Relaxed structures: Fdd2 Sr3P4(010) on P42/mnm SnO2(101)

2 cells of Sr3P4(010) on 3 of SnO2(101), with [001] along [10-1]; the film is strained by −0.1% and −1.8% in the plane and +0.7% along its normal. The learned potential PET-MAD placed the film on the substrate, for up to three pairs of terminations. DFT then relaxed up to 6 Å on each side of the interface, with the rest of the substrate held and the rest of the film rigid, and the same atoms of each slab alone.

The interface (84 O, 48 P, 42 Sn and 36 Sr atoms), relaxed in r2SCAN+rVV10:
210
Lattice="0 5.7317 0 -14.2559 0 0 0 0 57.6" pbc="T T F"
O -13.379 0.989 6.821
O -8.627 0.989 6.821
O -3.876 0.989 6.821
O -12.761 3.851 6.82
O -8.009 3.851 6.82
O -3.257 3.851 6.82
Sn -12.061 2.227 7.693
Sn -7.309 2.227 7.693
Sn -2.557 2.227 7.693
Sn -14.074 5.092 7.694
Sn -9.322 5.092 7.694
Sn -4.57 5.092 7.694
O -10.97 0.513 8.392
O -6.218 0.513 8.392
O -1.466 0.513 8.392
O -10.415 3.379 8.394
O -5.663 3.379 8.394
O -0.911 3.379 8.394
O -12.801 2.027 9.575
O -8.049 2.027 9.575
O -3.297 2.027 9.575
O -13.335 4.892 9.576
O -8.584 4.892 9.576
O -3.832 4.892 9.576
Sn -11.848 0.357 10.3
Sn -7.097 0.357 10.3
Sn -2.345 0.357 10.3
Sn -9.536 3.222 10.301
Sn -4.784 3.222 10.301
Sn -0.032 3.222 10.301
O -10.431 1.568 11.121
O -5.679 1.568 11.121
O -0.927 1.568 11.121
O -10.956 4.433 11.12
O -6.204 4.433 11.12
O -1.452 4.433 11.12
O -12.803 0.232 12.149
O -8.052 0.232 12.149
O -3.299 0.232 12.149
O -13.332 3.098 12.149
O -8.58 3.098 12.149
O -3.828 3.098 12.149
Sn -9.504 1.436 12.961
Sn -4.752 1.436 12.961
Sn 0 1.436 12.961
Sn -11.88 4.302 12.961
Sn -7.128 4.302 12.961
Sn -2.376 4.302 12.961
O -10.956 2.64 13.773
O -6.204 2.64 13.773
O -1.452 2.64 13.773
O -10.427 5.506 13.773
O -5.676 5.506 13.773
O -0.923 5.506 13.773
O -13.332 1.306 14.806
O -8.58 1.306 14.806
O -3.828 1.306 14.806
O -12.803 4.172 14.806
O -8.052 4.172 14.806
O -3.299 4.172 14.806
Sn -11.88 2.51 15.618
Sn -7.128 2.51 15.618
Sn -2.376 2.51 15.618
Sn -9.504 5.376 15.618
Sn -4.752 5.376 15.618
Sn 0 5.376 15.618
O -10.956 0.848 16.43
O -6.204 0.848 16.43
O -1.452 0.848 16.43
O -10.427 3.714 16.43
O -5.676 3.714 16.43
O -0.923 3.714 16.43
O -12.803 2.38 17.463
O -8.052 2.38 17.463
O -3.299 2.38 17.463
O -13.332 5.246 17.463
O -8.58 5.246 17.463
O -3.828 5.246 17.463
Sn -11.88 0.718 18.275
Sn -7.128 0.718 18.275
Sn -2.376 0.718 18.275
Sn -9.504 3.584 18.275
Sn -4.752 3.584 18.275
Sn 0 3.584 18.275
O -10.427 1.922 19.087
O -5.676 1.922 19.087
O -0.923 1.922 19.087
O -10.956 4.788 19.087
O -6.204 4.788 19.087
O -1.452 4.788 19.087
O -12.791 0.576 20.14
O -8.037 0.62 20.123
O -3.336 0.56 20.102
O -3.837 3.409 20.116
O -13.313 3.462 20.139
O -8.59 3.48 20.121
Sn -4.745 1.74 20.944
Sn -14.205 1.8 20.924
Sn -9.509 1.826 20.915
Sn -2.453 4.633 20.898
Sn -7.113 4.697 20.91
Sn -11.886 4.641 20.968
O -10.407 0.117 21.633
O -1.002 0.156 21.621
O -6.186 3.001 21.618
O -1.413 3.024 21.679
O -5.694 0.141 21.841
O -10.937 3.019 21.85
O -8.092 4.424 22.711
O -13.374 1.613 22.845
O -8.559 1.589 22.753
O -3.842 1.689 22.847
O -3.291 4.53 22.828
O -12.746 4.583 22.971
Sn -7.037 2.751 23.399
Sn -9.54 5.611 23.433
Sn -0.289 5.633 23.441
Sn -2.258 2.827 23.499
Sn -11.779 2.768 23.753
Sn -4.825 5.706 23.794
O -10.831 1.087 24.295
O -0.928 4.035 24.435
O -5.954 4.092 24.404
O -1.434 1.238 24.46
O -6.254 1.33 24.511
O -10.237 4.185 24.653
Sr -12.304 5.497 25.687
Sr -5.43 2.85 26.344
P -4.172 0.153 26.351
P -12.167 2.638 26.436
Sr -1.499 1.705 26.822
Sr -9.475 4.21 27.147
P -2.985 4.403 27.351
P -8.424 1.407 27.455
P -10.688 1.378 27.613
P -0.775 4.626 27.576
P -7.282 2.842 28.768
Sr -5.898 0.078 29.012
P -0.023 0.231 29.112
Sr -13.011 3.074 29.164
Sr -2.325 4.377 30.444
Sr -9.483 1.498 30.494
P -3.656 1.471 30.606
P -10.709 4.337 30.656
Sr -13.024 0.075 31.971
P -7.022 0.064 31.998
P -4.728 0.077 31.958
P -14.15 2.93 31.998
P -11.856 2.943 31.958
Sr -5.896 2.941 31.971
P -8.149 1.468 33.311
P -1.021 4.334 33.311
Sr -2.293 1.514 33.405
Sr -9.421 4.38 33.405
Sr -5.855 0.078 34.911
Sr -12.983 2.944 34.911
P -11.715 0.032 35.007
P -4.587 2.898 35.007
Sr -9.463 1.509 36.343
P -3.456 1.496 36.32
P -10.584 4.362 36.32
Sr -2.335 4.375 36.343
P -1.162 1.509 36.362
P -8.29 4.375 36.362
P -7.201 0.059 37.686
P -0.073 2.924 37.686
Sr -13.036 0.092 37.779
Sr -5.908 2.958 37.779
Sr -2.347 1.525 39.281
Sr -9.475 4.391 39.281
P -10.765 1.488 39.371
P -3.637 4.354 39.371
P -14.15 0.064 40.74
P -11.856 0.077 40.7
Sr -5.896 0.075 40.712
Sr -13.024 2.941 40.712
P -7.022 2.93 40.74
P -4.728 2.943 40.7
Sr -9.421 1.514 42.146
P -1.021 1.468 42.053
P -8.149 4.334 42.053
Sr -2.293 4.38 42.146
P -4.587 0.032 43.748
Sr -12.983 0.078 43.653
P -11.715 2.898 43.748
Sr -5.855 2.944 43.653
P -10.584 1.496 45.062
P -8.29 1.509 45.104
Sr -2.335 1.509 45.085
Sr -9.463 4.375 45.085
P -3.456 4.362 45.062
P -1.162 4.375 45.104
P -0.07 0.058 46.42
P -7.198 2.924 46.42
Sr -5.894 0.092 46.535
Sr -13.022 2.958 46.535
Sr -9.503 1.478 48.016
Sr -2.375 4.344 48.016
P -3.611 1.451 48.146
P -10.739 4.317 48.146
Sr -13.108 0.063 49.287
Sr -5.98 2.929 49.287
P -6.982 0.097 49.477
P -14.11 2.963 49.477
P -4.707 0.099 49.588
P -11.834 2.964 49.588
P -8.168 1.418 50.798
Sr -2.128 1.407 50.792
Sr -9.256 4.273 50.792
P -1.04 4.284 50.798

The strained slab of Fdd2 Sr3P4(010) alone (48 P and 36 Sr atoms), relaxed in r2SCAN+rVV10:
84
Lattice="0 5.7317 0 -14.2559 0 0 0 0 38.4" pbc="T T F"
P -11.758 2.825 6.943
Sr -5.737 2.808 6.907
Sr -12.865 5.674 6.907
P -4.63 5.691 6.943
P -8.317 1.471 8.153
P -1.189 4.337 8.153
P -10.585 1.488 8.267
P -3.458 4.354 8.267
Sr -2.445 1.457 8.427
Sr -9.572 4.323 8.427
P -7.196 2.853 9.563
P -0.068 5.719 9.563
Sr -5.953 0.026 9.712
Sr -13.081 2.891 9.712
Sr -9.48 1.509 11.193
Sr -2.352 4.374 11.193
P -3.662 1.468 11.319
P -10.79 4.334 11.319
Sr -13.057 0.048 12.641
P -4.761 0.05 12.629
P -11.889 2.916 12.629
Sr -5.929 2.913 12.641
P -7.056 0.037 12.669
P -14.184 2.903 12.669
P -8.182 1.441 13.982
P -1.054 4.307 13.982
Sr -2.326 1.487 14.075
Sr -9.454 4.353 14.075
Sr -5.889 0.051 15.582
Sr -13.017 2.916 15.582
P -11.749 0.005 15.677
P -4.621 2.87 15.677
Sr -9.496 1.482 17.014
P -3.489 1.469 16.991
P -1.195 1.482 17.033
P -10.617 4.335 16.991
P -8.323 4.348 17.033
Sr -2.368 4.348 17.014
P -7.234 0.031 18.357
Sr -13.069 0.065 18.45
Sr -5.941 2.93 18.45
P -0.106 2.897 18.357
P -10.799 1.461 20.042
Sr -2.38 1.498 19.951
P -3.67 4.327 20.042
Sr -9.508 4.364 19.951
P -14.184 0.037 21.41
P -11.889 0.05 21.37
Sr -5.929 0.048 21.383
Sr -13.057 2.913 21.383
P -7.056 2.903 21.41
P -4.761 2.916 21.37
P -1.054 1.441 22.723
P -8.182 4.307 22.723
Sr -9.454 1.487 22.817
Sr -2.326 4.353 22.817
Sr -13.017 0.051 24.323
Sr -5.889 2.916 24.323
P -4.621 0.005 24.419
P -11.749 2.87 24.419
P -10.617 1.469 25.733
P -3.489 4.335 25.733
P -8.323 1.482 25.774
Sr -2.368 1.482 25.756
Sr -9.496 4.348 25.756
P -1.195 4.348 25.774
P -0.103 0.031 27.09
P -7.231 2.897 27.09
Sr -5.928 0.065 27.205
Sr -13.056 2.93 27.205
Sr -9.536 1.451 28.686
Sr -2.408 4.317 28.686
P -3.644 1.424 28.817
P -10.772 4.289 28.817
Sr -13.141 0.036 29.957
Sr -6.013 2.902 29.957
P -7.015 0.07 30.148
P -14.143 2.936 30.148
P -4.74 0.071 30.259
P -11.868 2.937 30.259
P -8.202 1.391 31.468
Sr -2.161 1.379 31.463
Sr -9.289 4.245 31.463
P -1.074 4.257 31.468
